Relaxed structures from a DFT study of an N dangling bond (backed by two Si and one Ga) near the interface of Si3N4 on the polar faces of Al0.25Ga0.75N

They can include metastable forms and reference structures, such as a clean host or a free molecule. Learned potentials proposed many of the starting structures, and made any amorphous part.

A reaction's end (Al20Ga55H22N146Si50, net moment 1 μB), relaxed in r2SCAN:
293
Lattice="11.4786 0 0 -0.4415 11.4701 0 -0.3003 -0.2072 23.7841" pbc="T T T"
H 7.286 10.305 0.018
N 10.198 1.204 0.472
N 0.042 6.634 0.543
N 9.174 4.412 0.681
N 6.992 1.982 0.777
N 3.832 2.718 0.835
N 0.749 3.526 0.839
N 6.091 5.029 0.769
N 2.128 8.899 0.834
N 10.565 9.681 0.816
N 4.303 11.083 0.775
N 1.637 0.417 0.939
N 3.104 5.807 0.94
N 8.305 7.372 0.92
N 5.247 8.043 0.907
N 7.471 10.422 1.003
Ga 8.742 2.5 1.241
Ga 10.141 7.859 1.333
Al 9.253 10.969 1.309
Ga 6.539 0.278 1.417
Ga 3.36 0.896 1.434
Al 0.407 1.68 1.35
Ga 5.69 3.189 1.395
Ga 10.951 4.875 1.401
Ga 7.836 5.573 1.448
Al 4.765 6.271 1.449
Ga 1.794 7.05 1.372
Al 0.842 10.188 1.407
Ga 2.58 4.101 1.455
Ga 6.989 8.632 1.543
Ga 3.904 9.331 1.49
N 8.794 2.513 3.248
N 9.233 10.935 3.227
N 0.362 1.753 3.266
N 10.968 4.844 3.311
N 10.107 7.839 3.291
N 0.865 10.072 3.317
N 6.533 0.203 3.364
N 3.495 0.952 3.379
N 5.668 3.319 3.352
N 2.579 4.055 3.401
N 7.83 5.545 3.369
N 4.829 6.326 3.37
N 1.739 7.109 3.368
N 6.953 8.61 3.45
N 3.902 9.316 3.414
Ga 1.688 0.442 3.913
Ga 10.101 1.238 3.937
Ga 7.002 2.01 3.927
Al 3.046 5.827 3.924
Ga 10.551 9.646 3.927
Ga 3.907 2.752 3.98
Ga 0.809 3.515 3.962
Ga 9.206 4.283 3.952
Al 6.092 5.054 3.973
Ga -0.028 6.606 3.993
Ga 8.337 7.34 3.979
Al 5.221 8.075 4.012
Al 2.142 8.852 3.991
Ga 7.461 10.431 3.966
Ga 4.35 11.139 4.026
N 3.006 5.839 5.848
N 1.701 0.452 5.885
N 10.101 1.22 5.889
N 6.995 1.951 5.897
N 3.904 2.747 5.92
N 0.782 3.537 5.916
N 9.261 4.294 5.901
N 6.116 5.038 5.858
N -0.023 6.55 5.943
N 8.344 7.353 5.916
N 5.2 8.123 5.892
N 2.172 8.843 5.892
N 10.541 9.642 5.878
N 7.431 10.448 5.917
N 4.379 11.119 5.976
Al 6.556 0.204 6.526
Ga 3.466 0.958 6.546
Ga 0.39 1.73 6.55
Ga 8.768 2.493 6.511
Ga 5.677 3.253 6.527
Ga 2.577 4.045 6.518
Al 10.991 4.792 6.526
Ga 7.883 5.55 6.502
Ga 4.782 6.313 6.518
Al 1.728 7.088 6.494
Ga 10.122 7.864 6.537
Ga 6.985 8.637 6.506
Al 3.9 9.357 6.521
Ga 0.838 10.134 6.54
Ga 9.219 10.909 6.542
N 6.549 0.203 8.429
N 11.006 4.772 8.423
N 7.841 5.542 8.44
N 1.734 7.084 8.384
N 3.929 9.317 8.411
N 3.443 0.994 8.502
N 0.424 1.684 8.516
N 8.763 2.495 8.452
N 5.641 3.278 8.483
N 2.624 3.997 8.476
N 4.838 6.307 8.476
N 10.12 7.895 8.481
N 6.956 8.617 8.452
N 0.854 10.174 8.507
N 9.222 10.905 8.493
Ga 9.215 4.299 9.04
Al 6.118 5.023 9.05
Ga -0.026 6.581 9.037
Ga 8.326 7.35 9.02
Al 5.231 8.082 9.03
Al 1.739 0.439 9.129
Ga 10.092 1.23 9.106
Ga 6.984 1.987 9.082
Al 3.91 2.748 9.091
Ga 0.861 3.492 9.133
Ga 3.031 5.804 9.09
Ga 2.159 8.846 9.117
Ga 7.44 10.4 9.09
Ga 4.32 11.123 9.056
Ga 10.57 9.682 9.19
N 6.139 4.991 10.944
N 8.354 7.37 10.932
N 5.219 8.079 10.918
N 1.736 0.424 11.024
N 10.05 1.296 11.05
N 3.916 2.755 10.99
N 9.21 4.295 10.969
N 2.976 5.831 11.037
N -0.003 6.607 10.964
N 4.278 11.033 10.996
N 7.027 1.966 11.051
N 0.854 3.437 11.124
N 2.179 8.794 11.086
N 7.444 10.403 11.054
N 10.564 9.737 11.21
Ga 6.47 0.153 11.589
Al 8.752 2.569 11.575
Ga 5.67 3.22 11.627
Ga 11 4.824 11.56
Ga 7.871 5.608 11.58
Ga 4.794 6.264 11.556
Ga 10.117 7.879 11.599
Ga 6.992 8.59 11.564
Al 3.929 9.257 11.602
Ga 3.49 0.954 11.682
Al 0.359 1.58 11.655
Al 1.681 7.058 11.687
Ga 2.619 4.042 11.774
Ga 9.151 11.024 11.773
Ga 0.942 10.131 11.874
H -0.148 2.997 12.919
H 10.709 2.606 13.042
H 0.222 0.736 13.065
H 3.695 1.116 13.268
N 6.077 0.016 13.421
N 8.796 2.95 13.407
N 10.705 5.215 13.471
N 8.036 5.771 13.506
N 5.018 6.112 13.456
N 10.004 7.757 13.496
N 6.979 8.291 13.457
N 1.398 7.139 13.563
N 4.051 8.694 13.559
N 5.564 3.136 13.726
N 2.959 4.291 13.652
N 8.986 0.01 13.819
N 1.563 9.835 13.818
H 6.545 3.368 13.929
H 4.254 9.631 13.948
Si 9.093 4.56 13.966
Si 8.385 7.411 14.015
Si 5.484 7.624 14.047
Si -0.194 6.788 14.147
Si 4.562 4.658 14.212
Si 2.373 8.352 14.323
H 0.486 2.663 14.414
H 9.296 10.998 14.366
Si 5.574 1.342 14.451
Si 6.927 11.178 14.492
Si 8.775 1.726 14.593
N 0.536 3.476 15.013
Si 2.167 3.959 15.116
Si 0.869 10.637 15.088
N 7.214 1.37 15.183
N 1.488 0.846 15.37
N 10.647 10.662 15.536
N 9.142 4.327 15.637
N 10.092 1.877 15.73
N 3.341 2.762 15.709
N 8.462 7.871 15.716
N 4.623 0.473 15.77
N 5.677 7.659 15.761
N 6.563 10.176 15.795
N 4.709 4.842 15.947
N -0.384 6.796 15.889
Si 10.592 3.507 16.023
N 2.796 8.069 16.015
Si -0.134 0.824 16.135
Si 2.991 1.201 16.143
H 8.985 5.131 16.231
N 1.957 5.294 16.258
Si 7.024 8.593 16.302
N 1.279 10.064 16.741
Si 4.523 3.351 16.839
Si 9.802 7.597 16.758
Si 4.36 7.945 16.757
Si 5.249 10.878 16.782
H 6.403 2.067 16.923
Si 0.502 5.767 17.024
Si 3.451 5.409 17.062
Si -0.373 10.217 17.151
Si 2.494 9.191 17.446
N 4.233 9.591 17.396
N 11.061 4.231 17.473
N 5.679 2.37 17.581
H 6.803 6.059 17.699
N 2.574 1.371 17.793
N 10.301 8.93 17.798
N -0.171 0.336 17.857
N 6.843 0.131 18.034
N 9.389 6.451 17.952
N 4.059 6.716 17.96
N 7.077 8.774 18.014
N 3.486 4.019 18.059
H 2.026 0.631 18.204
H 8.721 2.159 18.53
N 0.599 6.76 18.457
Si 7.918 6.007 18.657
Si 7.362 10.37 18.737
Si 2.658 2.75 18.797
Si 10.051 3.901 18.913
Si 5.907 1.288 19.011
N 9.63 2.221 18.981
N 8.346 4.442 19.201
Si 10.559 6.525 19.236
N 2.095 8.867 19.187
Si 10.346 0.699 19.28
N 8.968 10.683 19.364
Si 10.104 9.31 19.501
Si 6.493 8.137 19.58
Si 4.268 6.293 19.683
N 4.968 -0.048 19.812
N 1.283 3.043 19.825
Si 1.6 7.285 19.802
N 10.918 4.99 19.941
N 3.796 2.319 19.987
N 5.418 4.917 20.024
N 2.559 5.876 20.136
N 7.49 6.875 20.111
N 4.886 7.938 20.134
N 6.389 2.49 20.23
N 9.893 7.786 20.179
N 6.631 9.768 20.176
Si 7.102 4.057 20.299
N 2.132 0.333 20.365
Si 1.709 10.078 20.436
Si 1.115 4.668 20.475
N -0.036 9.903 20.456
Si 4.885 3.384 20.613
Si 3.764 0.756 20.653
Si 4.772 9.75 20.659
Si 1.117 1.61 20.909
N 10.977 0.948 20.997
H -0.397 10.716 20.972
Si 8.688 7.388 21.331
N 0.7 7.383 21.424
H 0.156 8.246 21.383
N 3.128 9.889 21.531
Si 7.252 10.109 21.774
N 8.358 0.298 22.015
N 7.344 4.33 22.038
N 0.769 4.841 22.189
N 9.541 6.043 22.223
N 8.199 8.763 22.181
N 4.064 0.951 22.332
N 4.503 3.658 22.272
N 5.522 10.16 22.262
H 7.556 0.842 22.357
Si 9.801 1.267 22.375
N 1.661 2.306 22.396
N 10.104 3.046 22.38
H 5.47 6.15 22.4
Si -0.167 6.253 22.508
Si 8.954 4.415 22.691
Si 5.762 4.758 22.801
Si 4.042 10.837 22.811
Si 3.418 2.422 22.899
Si 0.366 3.36 22.9
H 1.902 8.669 23.597
H 10.21 9.449 23.576
H 7.947 7.319 23.693
H 4.978 7.893 23.67

A reaction's end (Al20Ga55H22N146Si50, net moment 1 μB), relaxed in r2SCAN:
293
Lattice="11.4786 0 0 -0.4415 11.4701 0 -0.3003 -0.2072 23.7841" pbc="T T T"
H 7.276 10.318 0.019
N 10.196 1.202 0.476
N 0.041 6.633 0.541
N 9.173 4.409 0.682
N 6.99 1.982 0.781
N 3.831 2.717 0.835
N 0.749 3.524 0.84
N 6.089 5.029 0.768
N 2.126 8.9 0.837
N 10.563 9.683 0.817
N 4.303 11.082 0.778
N 1.636 0.419 0.944
N 3.102 5.807 0.943
N 8.303 7.372 0.919
N 5.244 8.044 0.907
N 7.468 10.425 1.005
Ga 8.741 2.499 1.242
Ga 10.14 7.859 1.329
Al 9.25 10.97 1.311
Ga 6.536 0.28 1.422
Ga 3.359 0.896 1.437
Al 0.405 1.681 1.354
Ga 5.688 3.19 1.397
Ga 10.95 4.874 1.4
Ga 7.834 5.574 1.445
Al 4.764 6.271 1.448
Ga 1.792 7.051 1.371
Al 0.84 10.19 1.409
Ga 2.579 4.1 1.455
Ga 6.987 8.635 1.541
Ga 3.902 9.332 1.492
N 9.229 10.94 3.229
N 0.359 1.757 3.27
N 8.791 2.516 3.251
N 10.965 4.848 3.311
N 10.104 7.844 3.289
N 0.863 10.077 3.32
N 6.529 0.208 3.37
N 3.493 0.956 3.382
N 5.664 3.323 3.355
N 2.577 4.058 3.403
N 7.826 5.549 3.368
N 4.826 6.331 3.37
N 1.737 7.114 3.368
N 6.949 8.615 3.449
N 3.899 9.322 3.418
Ga 1.686 0.447 3.917
Ga 10.099 1.244 3.94
Ga 6.999 2.015 3.932
Al 3.044 5.831 3.923
Ga 10.548 9.651 3.927
Ga 3.905 2.756 3.986
Ga 0.806 3.52 3.964
Ga 9.202 4.288 3.95
Al 6.088 5.058 3.973
Ga -0.031 6.612 3.989
Ga 8.334 7.345 3.975
Al 5.218 8.08 4.012
Al 2.139 8.857 3.993
Ga 7.458 10.436 3.968
Ga 4.346 11.145 4.032
N 3.002 5.846 5.848
N 1.697 0.461 5.89
N 10.101 1.23 5.893
N 6.992 1.96 5.903
N 3.899 2.753 5.928
N 0.778 3.546 5.92
N 9.254 4.301 5.9
N 6.108 5.044 5.859
N -0.028 6.561 5.939
N 8.338 7.362 5.911
N 5.195 8.131 5.892
N 2.168 8.852 5.895
N 10.538 9.653 5.878
N 7.427 10.458 5.92
N 4.374 11.13 5.983
Al 6.552 0.215 6.532
Ga 8.765 2.5 6.515
Ga 5.673 3.26 6.535
Ga 2.574 4.053 6.521
Al 10.984 4.805 6.518
Ga 7.876 5.559 6.497
Ga 4.776 6.322 6.519
Al 1.725 7.096 6.491
Ga 10.116 7.875 6.53
Ga 6.98 8.645 6.504
Al 3.897 9.367 6.523
Ga 0.835 10.144 6.544
Ga 9.216 10.919 6.543
Ga 3.459 0.966 6.559
Ga 0.389 1.739 6.556
N 6.543 0.217 8.437
N 10.992 4.796 8.412
N 7.829 5.556 8.432
N 1.731 7.095 8.381
N 6.95 8.628 8.448
N 3.927 9.331 8.413
N 3.431 1.003 8.521
N 0.427 1.701 8.528
N 8.765 2.502 8.459
N 5.636 3.285 8.495
N 2.617 4.008 8.482
N 4.83 6.318 8.477
N 10.109 7.913 8.472
N 0.851 10.186 8.514
N 9.22 10.92 8.496
Ga 9.202 4.315 9.03
Ga -0.036 6.606 9.027
Ga 8.318 7.362 9.016
Al 5.227 8.093 9.031
Ga 10.1 1.239 9.117
Ga 6.987 1.999 9.098
Al 3.902 2.758 9.105
Ga 0.843 3.526 9.121
Al 6.11 5.035 9.052
Ga 3.024 5.814 9.095
Ga 2.159 8.856 9.113
Ga 7.436 10.41 9.086
Ga 4.315 11.136 9.066
Al 1.73 0.446 9.152
Ga 10.564 9.694 9.189
N 6.13 5.005 10.944
N -0.015 6.648 10.95
N 8.346 7.384 10.924
N 5.216 8.091 10.918
N 3.906 2.766 11.008
N 9.194 4.317 10.953
N 2.966 5.837 11.042
N 7.447 10.415 11.046
N 4.268 11.053 11.007
N 1.71 0.428 11.07
N 10.101 1.306 11.07
N 7.05 1.981 11.07
N 0.811 3.512 11.112
N 2.187 8.802 11.081
N 10.564 9.755 11.208
Ga 10.964 4.876 11.524
Ga 6.475 0.163 11.589
Al 0.413 1.712 11.628
Al 8.8 2.582 11.583
Ga 5.678 3.236 11.638
Ga 7.86 5.625 11.584
Ga 4.784 6.275 11.558
Ga 10.1 7.904 11.605
Ga 6.989 8.602 11.566
Al 3.934 9.271 11.61
Ga 3.482 0.979 11.709
Al 1.674 7.069 11.679
Ga 2.595 4.047 11.797
Ga 9.146 11.033 11.768
Ga 0.946 10.107 11.865
H 1.503 1.931 13.085
H 0.229 1.335 13.248
H 3.876 1.151 13.309
N 6.089 -0.031 13.413
N 8.958 2.947 13.39
N 10.793 5.207 13.455
N 8.075 5.775 13.499
N 5.011 6.118 13.454
N 9.99 7.823 13.499
N 6.979 8.288 13.453
N 1.391 7.16 13.551
N 4.055 8.699 13.559
N 5.569 3.156 13.716
N 2.946 4.306 13.666
N 9.015 -0.001 13.809
N 1.571 9.842 13.819
H -0.017 4.541 13.874
Si 9.147 4.57 13.937
H 4.262 9.635 13.949
H 6.538 3.392 13.956
Si 8.393 7.42 14.009
Si 5.487 7.626 14.045
Si -0.215 6.847 14.12
Si 4.554 4.666 14.211
H 0.428 2.652 14.34
Si 2.381 8.351 14.319
Si 5.543 1.318 14.4
H 9.312 10.974 14.361
Si 6.945 11.184 14.486
Si 8.816 1.723 14.568
N 0.535 3.399 15.022
N 7.226 1.387 15.117
Si 2.166 3.903 15.122
Si 0.88 10.605 15.114
N 1.501 0.809 15.383
N 10.655 10.643 15.545
N 9.188 4.327 15.607
N 3.357 2.734 15.703
N 8.46 7.86 15.718
N 4.635 0.448 15.764
N 10.074 1.839 15.778
N 5.683 7.658 15.758
N 6.582 10.18 15.793
N 4.703 4.834 15.945
N -0.389 6.795 15.873
Si 10.595 3.461 16.042
N 2.801 8.05 16.009
Si -0.124 0.805 16.148
Si 3.008 1.174 16.145
H 9.023 5.121 16.211
N 1.943 5.254 16.253
Si 7.03 8.592 16.299
Si 4.53 3.34 16.833
Si 9.799 7.587 16.755
Si 4.365 7.93 16.751
N 1.278 10.027 16.755
Si 5.257 10.864 16.777
H 6.404 2.05 16.909
Si 0.493 5.754 17.011
Si 3.439 5.393 17.056
Si -0.372 10.198 17.163
N 4.239 9.575 17.394
N 11.061 4.213 17.478
Si 2.503 9.168 17.455
N 5.686 2.357 17.573
H 6.805 6.046 17.696
N 2.584 1.352 17.794
N 10.295 8.916 17.804
N -0.156 0.316 17.871
N 9.392 6.437 17.948
N 6.848 0.122 18.032
N 4.049 6.701 17.954
N 7.079 8.767 18.013
N 3.488 4.001 18.053
H 2.025 0.617 18.2
N 0.6 6.747 18.448
H 8.737 2.14 18.512
Si 7.921 5.994 18.653
Si 7.365 10.361 18.738
Si 2.661 2.734 18.794
Si 10.054 3.887 18.918
Si 5.912 1.278 19.007
N 9.634 2.206 18.989
N 8.348 4.43 19.201
Si 10.561 6.513 19.231
N 2.1 8.85 19.193
Si 10.351 0.685 19.286
N 8.97 10.671 19.37
Si 10.103 9.296 19.506
Si 6.495 8.126 19.576
Si 4.268 6.28 19.677
N 4.972 -0.059 19.812
N 1.286 3.029 19.824
Si 1.6 7.269 19.798
N 10.921 4.98 19.941
N 3.796 2.308 19.988
N 5.418 4.907 20.021
N 2.559 5.86 20.132
N 7.492 6.863 20.107
N 4.887 7.925 20.129
N 6.39 2.481 20.228
N 9.895 7.771 20.18
N 6.632 9.756 20.177
Si 7.103 4.047 20.297
N 2.134 0.32 20.368
Si 1.712 10.065 20.439
Si 1.118 4.655 20.473
N -0.034 9.889 20.461
Si 4.886 3.374 20.612
Si 3.767 0.746 20.653
Si 4.776 9.74 20.659
Si 1.12 1.598 20.912
N 10.981 0.936 21.004
H -0.393 10.704 20.976
Si 8.689 7.375 21.329
N 0.702 7.371 21.421
H 0.161 8.235 21.38
N 3.132 9.879 21.534
Si 7.255 10.097 21.775
N 8.361 0.286 22.019
N 7.344 4.322 22.037
N 0.771 4.831 22.188
N 9.542 6.032 22.222
N 8.201 8.75 22.18
N 4.067 0.944 22.333
N 4.504 3.65 22.27
N 5.526 10.151 22.264
H 7.558 0.83 22.358
Si 9.802 1.259 22.378
N 1.663 2.298 22.398
N 10.104 3.038 22.381
H 5.468 6.144 22.396
Si -0.166 6.244 22.504
Si 8.954 4.407 22.691
Si 5.761 4.753 22.798
Si 4.045 10.831 22.812
Si 3.419 2.416 22.898
Si 0.366 3.352 22.9
H 1.901 8.673 23.599
H 10.21 9.453 23.577
H 7.945 7.324 23.692
H 4.974 7.896 23.67

A reaction's end (Al20Ga55H22N146Si50, net moment 1 μB), relaxed in r2SCAN:
293
Lattice="11.4786 0 0 -0.4415 11.4701 0 -0.3003 -0.2072 23.7841" pbc="T T T"
H 7.26 10.318 0.018
N 10.196 1.204 0.472
N 0.043 6.634 0.539
N 9.174 4.412 0.679
N 6.989 1.982 0.78
N 3.831 2.718 0.835
N 0.75 3.525 0.836
N 6.09 5.03 0.768
N 2.124 8.9 0.836
N 10.561 9.682 0.815
N 4.303 11.082 0.778
N 1.634 0.418 0.94
N 3.101 5.807 0.941
N 8.302 7.373 0.915
N 5.242 8.044 0.907
N 7.465 10.424 1.001
Ga 8.74 2.501 1.238
Al 0.403 1.681 1.35
Ga 10.139 7.859 1.327
Al 9.247 10.97 1.306
Ga 6.535 0.28 1.422
Ga 3.357 0.896 1.434
Ga 5.687 3.191 1.395
Ga 10.951 4.875 1.398
Ga 7.835 5.574 1.445
Al 4.762 6.27 1.448
Ga 1.791 7.051 1.372
Al 0.838 10.189 1.407
Ga 2.578 4.1 1.455
Ga 6.985 8.633 1.539
Ga 3.9 9.332 1.492
N 8.787 2.514 3.247
N 9.224 10.936 3.225
N 0.355 1.754 3.266
N 10.962 4.845 3.309
N 10.1 7.841 3.288
N 0.858 10.074 3.318
N 6.524 0.205 3.368
N 3.488 0.954 3.38
N 5.659 3.32 3.354
N 2.573 4.056 3.402
N 7.822 5.547 3.367
N 4.821 6.328 3.369
N 1.733 7.111 3.368
N 6.945 8.611 3.447
N 3.894 9.318 3.417
Ga 1.681 0.443 3.913
Ga 10.094 1.24 3.935
Ga 6.994 2.012 3.928
Ga 9.199 4.285 3.948
Al 3.039 5.828 3.924
Ga 10.543 9.648 3.925
Ga 3.899 2.753 3.985
Ga 0.802 3.517 3.963
Al 6.084 5.055 3.971
Ga -0.036 6.608 3.989
Ga 8.329 7.342 3.974
Al 5.213 8.076 4.012
Al 2.133 8.854 3.993
Ga 7.453 10.433 3.965
Ga 4.341 11.142 4.03
N 2.993 5.84 5.849
N 1.689 0.455 5.885
N 10.091 1.222 5.887
N 6.983 1.953 5.898
N 3.891 2.746 5.927
N 0.77 3.54 5.917
N 9.247 4.296 5.897
N 6.101 5.04 5.856
N -0.035 6.554 5.94
N 8.331 7.356 5.911
N 5.187 8.125 5.892
N 2.159 8.847 5.896
N 10.531 9.646 5.877
N 7.418 10.451 5.918
N 4.365 11.124 5.981
Al 6.543 0.208 6.528
Ga 8.757 2.494 6.508
Ga 5.665 3.254 6.53
Ga 2.565 4.047 6.522
Al 10.977 4.797 6.519
Ga 7.868 5.553 6.496
Ga 4.768 6.315 6.518
Al 1.716 7.09 6.494
Ga 10.109 7.869 6.532
Ga 6.972 8.639 6.504
Al 3.889 9.36 6.522
Ga 0.826 10.14 6.545
Ga 9.206 10.911 6.539
Ga 3.448 0.958 6.558
Ga 0.379 1.731 6.551
N 6.531 0.208 8.432
N 8.752 2.493 8.448
N 10.983 4.784 8.413
N 7.819 5.547 8.432
N 1.719 7.087 8.385
N 6.939 8.618 8.449
N 3.917 9.321 8.413
N 3.417 0.992 8.52
N 0.409 1.688 8.517
N 5.627 3.277 8.487
N 2.607 3.999 8.483
N 4.82 6.308 8.478
N 10.101 7.903 8.475
N 0.84 10.184 8.517
N 9.206 10.907 8.491
Ga 9.191 4.302 9.024
Ga -0.047 6.591 9.031
Ga 8.308 7.353 9.015
Al 5.216 8.082 9.031
Ga 10.081 1.229 9.107
Ga 6.976 1.99 9.089
Al 3.895 2.746 9.095
Ga 0.832 3.505 9.124
Al 6.099 5.025 9.05
Ga 3.014 5.806 9.098
Ga 2.147 8.851 9.109
Ga 7.422 10.402 9.083
Ga 4.304 11.127 9.065
Al 1.711 0.447 9.162
Ga 10.554 9.687 9.187
N 9.172 4.3 10.945
N 6.116 4.991 10.946
N 8.334 7.373 10.927
N 5.203 8.077 10.92
N 3.909 2.743 10.992
N -0.031 6.63 10.956
N 7.425 10.404 11.046
N 4.26 11.039 11.007
N 1.681 0.446 11.085
N 10.057 1.289 11.054
N 7.033 1.968 11.059
N 0.807 3.473 11.103
N 2.958 5.835 11.051
N 2.171 8.804 11.078
N 10.552 9.748 11.208
Ga 10.938 4.848 11.543
Ga 6.459 0.159 11.593
Al 0.345 1.699 11.643
Al 8.774 2.571 11.582
Ga 5.668 3.215 11.629
Ga 7.849 5.611 11.576
Ga 4.777 6.263 11.569
Ga 10.09 7.895 11.6
Ga 6.974 8.592 11.563
Al 3.92 9.26 11.604
Ga 3.469 0.955 11.712
Al 1.652 7.076 11.672
Ga 2.62 4.029 11.771
Ga 9.125 11.019 11.756
Ga 0.937 10.12 11.865
H 0.962 4.827 12.928
H 1.491 5.322 13.113
H 0.226 1.528 13.224
H 3.698 1.114 13.284
N 6.103 0.013 13.429
N 8.898 2.95 13.393
N 10.613 5.297 13.441
N 8.024 5.778 13.504
N 5.024 6.111 13.468
N 9.969 7.838 13.5
N 6.966 8.303 13.457
N 1.361 7.212 13.559
N 4.048 8.7 13.558
N 5.626 3.127 13.736
N 3.063 4.207 13.664
N 9.028 -0.004 13.804
N 1.58 9.872 13.814
H 6.614 3.34 13.918
H 4.262 9.637 13.941
Si 9.09 4.563 13.967
Si 8.371 7.429 14.014
Si -0.244 6.85 14.137
Si 5.479 7.63 14.051
H 0.38 2.826 14.173
Si 4.629 4.639 14.236
Si 2.372 8.381 14.327
H 9.333 10.977 14.355
Si 5.63 1.343 14.466
Si 6.966 11.175 14.49
Si 8.844 1.72 14.571
N 0.529 3.51 14.925
Si 2.183 3.912 15.102
Si 0.896 10.643 15.105
N 7.276 1.369 15.169
N 1.524 0.847 15.377
N 10.671 10.678 15.527
N 9.146 4.319 15.633
N 10.121 1.878 15.741
N 3.365 2.755 15.734
N 8.457 7.861 15.721
N 4.663 0.477 15.776
N 5.678 7.665 15.762
N 6.589 10.178 15.799
N -0.383 6.811 15.879
Si 10.622 3.514 15.98
N 4.753 4.832 15.967
N 2.799 8.074 16.013
Si -0.096 0.841 16.135
Si 3.025 1.191 16.152
H 8.997 5.12 16.234
N 1.978 5.276 16.232
Si 7.029 8.591 16.307
N 1.284 10.056 16.748
Si 9.803 7.596 16.757
Si 4.362 7.946 16.757
Si 5.272 10.874 16.787
H 6.435 2.075 16.942
Si 4.548 3.347 16.857
Si 0.52 5.767 16.996
Si 3.464 5.399 17.054
Si -0.371 10.221 17.146
N 11.088 4.227 17.443
N 4.242 9.592 17.396
Si 2.503 9.19 17.454
N 5.703 2.367 17.596
H 6.811 6.059 17.699
N 2.603 1.354 17.802
N 10.302 8.933 17.79
N -0.152 0.335 17.858
N 9.398 6.444 17.946
N 6.858 0.126 18.041
N 4.057 6.712 17.954
N 7.083 8.77 18.018
N 3.497 4.016 18.064
H 2.052 0.616 18.212
N 0.613 6.757 18.439
H 8.759 2.15 18.472
Si 7.928 6.002 18.654
Si 7.375 10.364 18.743
Si 2.673 2.741 18.798
Si 10.068 3.897 18.887
Si 5.925 1.28 19.021
N 9.644 2.219 18.97
N 8.357 4.436 19.193
Si 10.574 6.52 19.222
N 2.105 8.863 19.19
Si 10.359 0.698 19.275
N 8.98 10.68 19.364
Si 10.114 9.307 19.497
Si 6.502 8.13 19.582
Si 4.274 6.285 19.677
N 4.982 -0.054 19.819
N 1.294 3.034 19.821
Si 1.608 7.278 19.794
N 10.933 4.982 19.922
N 3.807 2.315 19.992
N 5.427 4.912 20.021
N 2.566 5.869 20.132
N 7.501 6.869 20.11
N 4.893 7.93 20.131
N 6.402 2.484 20.239
N 9.905 7.779 20.169
N 6.641 9.76 20.18
Si 7.115 4.051 20.295
N 2.142 0.327 20.37
Si 1.718 10.072 20.44
Si 1.125 4.661 20.467
N -0.027 9.899 20.457
Si 4.897 3.38 20.617
Si 3.775 0.752 20.656
Si 4.782 9.744 20.663
Si 1.126 1.605 20.908
N 10.985 0.947 20.995
H -0.389 10.713 20.97
Si 8.701 7.383 21.324
N 0.707 7.377 21.416
H 0.165 8.24 21.375
N 3.138 9.883 21.535
Si 7.264 10.101 21.777
N 8.366 0.292 22.014
N 7.351 4.33 22.035
N 0.774 4.835 22.181
N 9.551 6.037 22.215
N 8.215 8.757 22.179
H 7.562 0.836 22.349
N 4.072 0.948 22.336
N 4.51 3.656 22.273
N 5.532 10.153 22.267
Si 9.806 1.265 22.372
N 1.667 2.303 22.395
N 10.108 3.044 22.378
H 5.475 6.149 22.398
Si -0.159 6.249 22.501
Si 8.959 4.412 22.688
Si 5.767 4.758 22.799
Si 4.049 10.833 22.814
Si 3.423 2.42 22.898
Si 0.37 3.357 22.896
H 1.9 8.671 23.598
H 10.206 9.45 23.574
H 7.944 7.323 23.688
H 4.971 7.894 23.67
